Relaxed structures: amorphous Al76Zr18Si6 oxide

A learned potential made each cell by melting and quenching, and DFT then relaxed it at 0 K.

A cell of the glass, with its volume free (Al30O63Si2Zr7), relaxed in r2SCAN+rVV10:
102
Lattice="10.2846 0 0 0 10.2846 0 0 0 10.2846" pbc="T T T"
Al 1.492 7.8 0.023
Al 3.633 9.486 0.059
Si 5.199 1.933 0.179
Al 10.045 5.77 0.274
O 6.652 1.376 0.531
O 8.866 0.384 0.596
O 1.838 3.576 0.604
O 0.129 8.762 0.647
O 3.987 0.857 0.663
O 5.194 8.754 0.669
O 1.374 6.192 0.914
Al 2.679 5.037 0.951
O 7.629 8.3 1.267
O 2.732 8.412 1.265
O 4.711 2.943 1.378
Al 0.888 2.343 1.468
O 5.943 5.852 1.575
O 9.123 5.975 1.786
Al 9.191 9.101 1.842
O 9.575 2.715 2.117
Al 8.491 1.251 2.247
Al 3.784 1.539 2.42
Al 7.482 6.092 2.393
O 2.013 1.646 2.632
O 3.157 4.832 2.629
Zr 5.81 8.704 2.641
O 9.912 0.245 2.791
Zr 5.166 4.385 2.864
Al 2.533 8.002 2.995
O 7.324 10.095 3.079
O 4.532 0.082 3.32
O 9.488 8.086 3.263
Al 10.08 6.4 3.42
O 7.202 4.662 3.485
O 7.659 2.191 3.59
O 6.938 7.307 3.558
O 0.17 4.606 3.653
O 1.572 6.662 3.662
O 4.185 7.711 3.667
O 4.561 2.507 3.86
Al 9.22 3.262 3.867
Al 1.895 4.91 3.886
O 2.001 9.409 3.863
Al 0.955 0.663 3.963
Zr 6.314 1.014 4.551
O 4.972 5.045 4.701
O 10.13 1.952 4.791
Zr 8.238 8.32 4.892
Al 3.379 9.987 4.895
O 9.147 6.458 4.976
O 2.339 3.779 5.108
O 2.291 1.081 5.213
O 6.204 9.093 5.164
Al 6.757 4.494 5.287
Al 3.49 2.371 5.369
O 8.521 3.804 5.537
Zr 4.77 6.945 5.615
O 9.641 9.817 5.72
O 4.654 0.865 5.871
O 6.726 6.102 6.008
O 3.63 8.827 6.23
O 7.355 0.811 6.289
O 6.044 3.212 6.349
Al 9.233 5.253 6.259
Zr 9.326 1.495 6.618
O 0.646 5.343 6.597
O 3.328 6.097 6.731
Al 1.828 3.955 6.815
O 8.404 7.919 7.044
O 3.531 3.063 7.053
O 1.143 8.164 7.123
Al 9.852 8.893 7.233
Zr 5.649 9.745 7.189
O 5.652 7.74 7.371
O 0.67 2.733 7.533
Si 5.046 3.327 7.613
Al 7.179 6.711 7.635
O 8.292 5.228 7.786
Al 1.238 6.487 7.825
Al 2.718 8.795 7.834
O 5.183 4.84 8.229
O 9.696 10.274 8.31
O 8.285 2.221 8.463
O 2.059 4.696 8.512
Al 3.602 5.696 8.488
O 4.157 9.641 8.6
O 5.15 2.251 8.863
O 2.695 7.23 8.867
O 6.95 9.734 8.897
Al 8.253 3.91 9.007
O 0.122 6.863 9.182
Al 0.982 3.239 9.274
O 6.755 6.803 9.397
O 1.891 9.489 9.395
Al 7.82 0.874 9.539
O 9.822 4.206 9.776
Al 0.264 10.249 9.904
O 0.761 1.625 10.131
O 6.968 4.099 10.119
Al 5.851 5.405 10.099
Al 6.689 8.421 10.083
O 4.041 5.47 10.242

A cell of the glass, with its volume free (Al28O60Si2Zr7), relaxed in r2SCAN+rVV10:
97
Lattice="10.331 0 0 0 10.331 0 0 0 10.331" pbc="T T T"
O 2.068 3.097 0.008
Al 2.499 9.336 0
Al 5.823 1.939 0.119
Al 2.565 4.852 0.105
O 9.534 3.432 0.503
O 1.61 6.451 0.56
O 4.173 5.5 0.735
O 4.449 2.75 0.844
O 7.056 8.155 0.809
Al 7.905 4.318 0.929
O 9.516 9.897 1.048
Al 2.867 1.848 1.141
Al 7.685 9.982 1.083
O 6.392 0.832 1.317
Zr 5.047 7.444 1.275
Al 8.49 7.234 1.427
Al 4.904 4.218 1.691
O 1.861 9.376 1.703
Al 0.485 3.398 1.803
O 8.852 5.563 1.786
O 1.133 1.738 1.937
O 1.904 4.488 1.935
O 4.583 9.268 1.885
Al 0.483 0.101 2.083
O 6.606 4.233 2.171
Al 1.933 6.212 2.332
O 3.62 1.12 2.684
O 3.23 7.317 2.834
O 5.689 6.644 2.953
O 9.164 7.65 2.982
Al 3.111 9.248 2.974
O 7.477 9.791 2.962
Zr 5.661 0.382 3.254
O 4.215 4.178 3.31
O 10.017 3.883 3.366
Al 9.478 5.782 3.442
O 10.138 10.26 3.678
O 0.913 6.255 3.783
O 5.884 2.246 3.862
Al 8.793 9.108 3.876
Zr 6.202 4.384 4.241
Zr 3.554 2.485 4.286
Al 4.538 7.143 4.286
O 4.743 8.972 4.317
O 8.086 5.633 4.517
O 2.229 9.834 4.465
O 1.577 2.23 4.819
Al 0.098 3.218 4.951
Al 0.761 0.567 5.065
O 4.276 0.865 5.35
O 5.186 5.851 5.36
Al 1.59 6.675 5.401
O 9.551 1.806 5.535
O 3.139 7.511 5.499
O 8.559 8.937 5.565
Al 3.553 9.42 5.628
O 7.408 3.581 5.74
O 4.492 3.431 5.812
O 10.137 4.519 6.129
Al 8.457 5.013 6.102
O 0.256 7.417 6.167
O 2.135 5.202 6.319
Al 8.123 2.149 6.471
Si 9.826 8.776 6.558
O 0.52 10.018 6.554
O 6.945 0.93 6.854
Zr 4.238 5.146 7.125
Zr 4.772 1.779 7.156
O 4.007 9.507 7.296
O 7.715 5.647 7.534
O 2.962 1.971 7.671
Si 1.192 4.821 7.672
O 8.371 3.027 8.056
O 5.459 3.768 8.058
O 5.087 6.615 8.114
O 9.153 8.695 8.071
O 0.74 3.328 8.2
Al 4.643 8.294 8.338
Al 6.858 0.079 8.378
O 0.294 5.953 8.406
O 6.377 8.734 8.423
O 2.653 5.018 8.631
Al 7.053 4.203 8.682
Zr 7.686 7.215 8.806
O 5.506 1.041 8.996
Al 1.842 1.914 8.978
O 0.17 1.154 9.199
Al 9.685 2.732 9.184
O 1.029 8.835 9.478
Al 9.796 9.852 9.499
O 8.044 0.105 9.635
Al 0.572 7.126 9.65
O 3.829 8.27 9.907
O 7.298 5.547 9.977
O 2.725 0.711 10.107
O 7.025 3.152 10.182
O 9.26 7.413 10.199

A cell of the glass, with its volume free (Al28O60Si3Zr6), relaxed in r2SCAN+rVV10:
97
Lattice="10.3141 0 0 0 10.3141 0 0 0 10.3141" pbc="T T T"
Al 1.528 4.488 0.024
Al 8.484 1.366 0.166
Al 1.212 1.531 0.356
Zr 6.452 8.711 0.356
O 0.195 9.257 0.462
Al 4.015 6.889 0.569
Al 1.959 9.2 0.602
O 4.885 4.106 1.02
O 7.34 5.323 1.123
O 5.786 0.379 1.285
Al 9.1 5.272 1.301
O 4.877 8.23 1.521
O 9.838 6.777 1.579
O 1.894 4.393 1.745
Al 9.187 9.627 1.695
O 8.91 1.107 1.888
Si 6.324 4.327 1.851
O 7.729 8.561 1.983
O 1.381 1.176 2.05
O 3.64 6.328 2.229
O 2.073 8.519 2.285
O 9.544 3.932 2.357
O 7.1 3.04 2.468
Al 3.663 4.596 2.456
Al 0.556 7.549 2.678
Al 5.341 0.39 2.998
Al 8.754 2.451 3.038
Al 3.91 8.008 3.098
O 10.112 9.118 3.155
O 5.519 4.67 3.265
O 3.808 9.863 3.347
Zr 1.722 0.038 3.602
O 4.993 1.972 3.625
Zr 0.884 4.133 3.615
O 2.945 3.641 3.78
O 1.003 6.245 3.777
O 6.77 0.003 3.995
Zr 7.369 8.293 3.969
O 10.289 2.239 4.157
Al 6.187 3.18 4.181
O 5.44 7.809 4.218
O 8.163 6.68 4.637
O 7.759 2.374 4.714
O 3.102 7.57 4.735
Al 3.776 2.461 4.791
O 9.483 4.423 5.134
O 2.716 1.153 5.175
Al 1.822 6.516 5.356
O 0.972 9.772 5.459
Al 7.614 0.571 5.56
O 5.042 3.422 5.628
O 1.637 4.71 5.633
O 8.421 9.227 5.554
Al 9.413 2.754 5.674
Al 9.135 5.955 5.817
Al 4.609 7.319 5.762
O 0.229 7.12 6.162
O 5.723 5.989 6.289
Al 10.003 8.897 6.267
O 8.908 1.348 6.619
Al 2.336 10.3 6.561
O 6.289 0.528 6.653
Al 4.539 4.651 6.812
O 3.322 6.179 6.781
O 0.285 2.987 7.082
Si 1.569 3.968 7.077
O 5.326 8.358 7.127
O 2.343 8.641 7.27
O 3.094 3.489 7.428
O 3.88 0.378 7.508
O 8.494 5.71 7.512
Si 5.34 9.966 7.548
O 1.581 1.023 7.753
Al 10.157 1.163 7.882
O 9.834 9.627 7.896
Zr 6.495 6.503 8.121
O 1.132 5.14 8.153
Zr 2.177 7.112 8.348
O 5.386 4.704 8.41
Al 2.987 1.484 8.743
Al 9.812 5.729 8.682
O 0.187 7.306 8.973
O 5.744 10.054 9.141
O 7.829 7.718 9.216
O 4.446 2.239 9.446
Al 9.398 8.725 9.36
Al 4.315 4.003 9.617
O 10.02 1.584 9.66
O 5.391 7.027 9.727
O 2.001 2.875 9.819
O 3.107 5.387 9.873
O 7.156 2.285 9.986
O 2.466 0.367 10.128
Al 5.758 1.297 10.103
O 10.016 4.775 10.149
O 2.786 7.915 10.09
O 8.254 9.924 10.277

A cell of the glass, with its volume free (Al28O60Si2Zr7), relaxed in r2SCAN+rVV10:
97
Lattice="10.2562 0 0 0 10.2562 0 0 0 10.2562" pbc="T T T"
Zr 0.684 5.089 0.07
O 3.597 8.865 0.15
O 8.848 4.286 0.164
Al 1.782 8.553 0.256
O 0.967 2.75 0.428
Al 3.881 5.233 0.425
O 4.752 3.639 0.525
O 9.542 0.708 0.87
O 5.315 1.214 1.186
Al 4.568 9.882 1.347
O 2.347 5.309 1.422
O 4.809 6.347 1.549
Al 9.481 9.241 1.466
Si 0.085 1.948 1.561
Al 6.327 7.315 1.564
O 0.003 6.016 1.712
Al 8.098 4.349 1.828
O 7.574 6.101 1.807
O 0.995 9.036 1.761
Al 5.254 2.812 1.996
O 9.358 3.033 2.26
O 5.68 8.87 2.264
O 8.469 8.365 2.536
O 6.624 3.691 2.586
O 3.311 10.176 2.55
O 0.967 1.448 2.823
Al 8.995 6.683 2.823
Al 1.465 6.05 2.885
O 3.877 2.623 3.132
Al 1.632 10.053 3.139
Al 4.294 6.628 3.233
O 2.697 7.228 3.346
O 8.609 4.938 3.631
Al 3.999 1 3.766
O 1.534 4.388 3.821
O 5.689 0.706 3.961
O 4.455 5.056 4.002
O 0.139 6.847 3.95
O 5.885 7.146 3.957
Al 6.027 9.003 4.071
Al 3.209 3.878 4.198
Zr 9.977 3.444 4.253
O 0.319 9.614 4.318
Zr 6.56 5.031 4.477
O 8.753 1.65 4.625
O 2.736 0.448 4.896
Al 7.033 1.338 4.97
Al 0.448 8.04 5.131
O 6.575 3.142 5.192
O 7.32 9.587 5.175
Al 9.963 0.634 5.376
O 4.734 9.099 5.557
O 0.731 2.11 5.704
O 3.394 3.109 5.762
O 7.72 5.965 5.91
O 2.026 8.33 5.861
O 9.716 4.261 6.076
Si 3.261 9.324 6.198
Al 2.398 1.765 6.287
O 5.442 4.952 6.621
O 2.454 5.599 6.612
O 10.193 7.22 6.632
O 6.682 1.317 6.755
O 10.149 10.16 6.926
Al 6.267 3.074 6.985
Al 9.212 5.754 6.994
Zr 6.409 9.564 7.059
O 3.058 0.393 7.188
Al 0.275 3.316 7.352
Al 6.746 5.917 7.424
Zr 3.728 4.457 7.596
Zr 1.714 7.042 7.623
O 6.024 7.549 7.581
O 1.891 2.67 7.826
O 7.44 4.13 7.849
O 3.361 8.356 7.813
O 4.891 2.83 8.115
O 0.258 4.985 8.241
O 7.996 9.403 8.258
O 9.505 2.264 8.401
O 8.236 6.459 8.37
O 5.133 9.803 8.663
Zr 9.702 0.153 8.788
Al 3.316 10.052 8.87
Al 4.902 7.847 8.974
O 4.306 6.1 9.088
Al 8.165 3.229 9.182
Al 7.942 7.916 9.251
O 1.442 9.819 9.28
O 2.654 4.332 9.469
Al 2.313 2.601 9.563
O 3.473 1.355 9.744
O 6.99 2.108 9.666
O 1.425 7.025 9.685
Al 5.243 2.096 9.765
O 6.407 7.829 10.127
O 9.344 8.598 10.1

A cell of the glass, with its volume free (Al30O63Si2Zr7), relaxed in r2SCAN+rVV10:
102
Lattice="10.5765 0 0 0 10.5765 0 0 0 10.5765" pbc="T T T"
O 7.416 5.283 0.058
Al 8.049 9.189 0.058
O 8.238 2.429 0.408
O 0.637 8.643 0.709
O 6.555 9.872 0.66
O 10.075 5.916 0.766
O 0.32 3.381 1.01
Al 7.52 3.894 1.18
O 4.701 6.3 1.292
Al 9.817 7.617 1.279
O 4.173 9.296 1.305
Al 1.31 10.342 1.292
Al 9.663 2.298 1.539
O 10.312 0.643 1.711
O 2.389 1.206 1.75
Zr 2.902 7.702 1.664
O 8.691 8.956 1.725
O 5.027 1.017 1.906
O 6.012 3.938 2.012
O 2.19 5.771 2.305
Zr 0.399 5.043 2.439
Al 6.25 10.339 2.363
O 8.673 3.452 2.558
O 2.112 9.422 2.623
Al 5.24 2.558 2.676
Al 9.168 10.284 2.681
Al 3.628 10.445 2.705
O 7.726 0.694 2.909
O 3.665 3.33 2.863
Si 2.442 2.232 3.026
O 10.123 7.058 2.972
Zr 4.394 5.409 3.127
O 1.105 3.033 3.336
O 3.842 7.331 3.557
O 5.131 9.699 3.646
Al 7.944 2.442 3.997
O 3.134 1.116 4.054
O 6.102 5.695 4.136
O 6.088 2.284 4.161
O 9.606 9.646 4.239
O 9.7 1.912 4.38
O 0.265 4.977 4.546
Al 9.937 7.78 4.615
Al 4.242 8.536 4.747
O 3.132 5.117 4.971
Al 0.265 3.198 5.063
O 7.853 3.922 5.114
Si 7.282 5.447 5.201
O 8.419 6.696 5.215
O 1.096 7.559 5.154
Al 9.327 0.455 5.354
Al 1.557 5.895 5.353
O 2.921 9.517 5.368
O 7.785 1.317 5.716
Al 3.394 0.656 5.858
Al 5.938 1.74 5.866
O 1.721 2.814 5.91
Al 3.156 3.723 6.104
O 5.266 0.116 6.237
O 4.213 2.286 6.208
O 4.849 7.894 6.31
O 9.751 8.44 6.399
O 9.802 3.594 6.579
O 10.354 0.367 6.699
O 6.731 5.626 6.72
Zr 1.195 9.179 6.658
Al 8.211 2.82 6.807
Al 8.462 7.439 6.941
O 1.283 5.49 7.094
O 6.47 2.86 7.199
Al 5.553 9.316 7.245
O 2.399 0.306 7.271
Al 5.738 6.808 7.435
O 3.841 4.5 7.541
O 6.978 8.22 7.527
Al 10.253 4.929 7.592
O 9.113 6.241 8.023
O 1.952 7.873 8.021
O 8.68 1.879 8.232
Al 9.97 0.605 8.444
Zr 4.868 2.912 8.541
Zr 2.785 5.946 8.65
O 0.547 9.801 8.696
O 4.829 9.435 8.79
Al 2.041 0.746 8.913
O 4.999 6.481 8.975
O 9.926 4.376 9.231
O 3.531 1.605 9.329
O 0.635 1.774 9.253
O 6.047 1.373 9.502
Al 7.751 1.425 9.63
O 2.046 4.48 9.631
Al 1.525 8.623 9.649
O 8.702 10.495 9.665
Al 0.681 3.451 9.892
Al 8.991 5.883 9.862
O 5.146 4.036 10.036
O 8.707 7.638 10.241
Zr 4.646 0.004 10.304
O 2.542 7.245 10.303
O 2.355 10.168 10.291
Al 5.585 5.651 10.469

A cell of the glass, with its volume free (Al28O60Si2Zr7), relaxed in r2SCAN+rVV10:
97
Lattice="10.4649 0 0 0 10.4649 0 0 0 10.4649" pbc="T T T"
O 8.093 6.5 0.069
O 6.708 1.719 0.207
O 4.628 6.64 0.246
Al 6.131 0.06 0.339
Zr 8.601 8.533 0.342
Al 0.978 5.325 0.378
Al 8.871 4.89 0.478
Al 3.168 7.738 0.51
O 2.021 4.012 0.842
O 5.523 4.368 0.844
Al 3.319 0.218 0.946
O 2.34 9.265 1.158
Al 6.575 3.057 1.3
O 7.147 9.449 1.308
O 3.146 1.866 1.433
O 4.865 10.077 1.501
O 10.2 5.622 1.598
O 8.091 3.873 1.762
Al 0.62 9.254 1.788
O 9.525 8.224 2.082
O 0.24 0.423 2.249
Zr 4.885 5.811 2.225
Al 2.516 3.207 2.335
O 3.326 7.167 2.255
O 6.103 2.363 2.816
O 6.095 7.32 2.776
Al 5.832 9.111 2.786
O 3.437 4.507 3.222
O 1.172 8.285 3.287
Zr 10.098 6.775 3.421
O 1.371 2.811 3.534
Al 7.814 4.077 3.51
O 6.224 4.929 3.601
Zr 10.351 1.59 3.734
Al 2.885 8.14 3.742
O 6.711 10.423 3.809
Si 5.839 1.379 4.037
O 1.114 5.565 4.029
O 4.458 8.958 4.015
O 8.516 5.614 4.051
O 8.632 2.657 4.191
Al 6.929 6.537 4.277
O 4.331 1.031 4.431
Si 2.585 5.199 4.462
O 7.65 8.06 4.614
O 9.633 10.269 4.777
O 3.347 6.643 4.855
Al 7.965 9.664 4.914
O 2.336 9.45 5.28
O 6.463 1.965 5.432
O 10.076 7.422 5.467
Al 4.015 10.045 5.484
O 0.135 2.014 5.814
O 2.578 4.237 5.774
O 5.959 6.245 5.88
Zr 0.525 9.19 6.041
Zr 8.483 2.013 6.307
Al 4.419 7.053 6.291
Al 1.135 3.286 6.433
O 7.798 10.312 6.542
O 7.849 3.941 6.72
Al 10.262 6.358 6.846
O 4.462 8.727 6.784
Al 5.446 1.953 6.896
O 5.02 3.677 6.902
O 0.121 4.625 6.919
Al 6.373 4.84 6.906
O 4.282 0.652 7.031
Al 3.427 4.264 7.482
O 3.497 6.12 7.549
O 1.042 7.451 7.472
O 0.268 10.142 7.688
O 2.184 2.971 7.806
O 8.833 6.045 7.828
O 6.828 1.652 7.95
O 9.318 2.415 8.128
Al 9.257 4.252 8.225
Al 7.372 10.045 8.222
Al 4.202 9.873 8.406
O 6.183 5.682 8.506
Al 2.387 7.194 8.518
Al 7.602 6.685 8.835
O 7.828 8.393 8.757
O 3.853 4.099 9.22
O 3.331 8.505 9.218
O 5.837 9.949 9.155
Al 10.356 0.2 9.303
Al 7.897 2.11 9.302
O 8.523 0.324 9.45
O 7.967 3.872 9.648
O 3.54 0.67 9.677
O 10.272 4.705 9.708
Zr 2.457 2.48 9.826
Al 5.051 5.199 9.807
O 0.799 1.528 9.935
O 1.925 6.645 10.169
O 10.439 9.292 10.457
